Relaxed surfaces of SrRuO3 (Pnma)

Miller indices refer to the conventional cell with roughly a = 5.5 Å, b = 7.9 Å, c = 5.6 Å. A slab's termination, or an adsorbate's site, needn't be the most stable one. Unless it was free, the lattice is the bulk crystal's, which may come from another functional.

A (010) slab with CH3 added as an adsorbate (CH3O12Ru4Sr4, net moment 7.6 μB), relaxed in RPBE with the first 10 atoms held:
24
Lattice="5.6466 0 0 0 5.6564 0 0 0 21.6441" pbc="T T F"
O 2.791 3.052 6.454
O 5.615 5.433 6.454
Sr 0.163 2.887 6.656
Sr 2.987 5.597 6.656
O 1.595 1.229 8.201
O 4.418 1.599 8.201
Ru 0 0 8.449
Ru 2.823 2.828 8.449
O 1.228 4.058 8.696
O 4.052 4.427 8.696
O 2.84 2.54 10.354
O 0.003 0.376 10.46
Sr 2.76 0.009 10.644
Sr 5.57 2.907 10.66
O 1.363 4.286 12.273
O 4.19 4.309 12.281
Ru 5.604 0.115 12.432
Ru 2.778 2.856 12.632
O 1.379 1.472 12.703
O 4.2 1.479 12.71
C 2.761 3.205 14.683
H 2.779 4.29 14.836
H 3.652 2.732 15.114
H 1.845 2.764 15.094
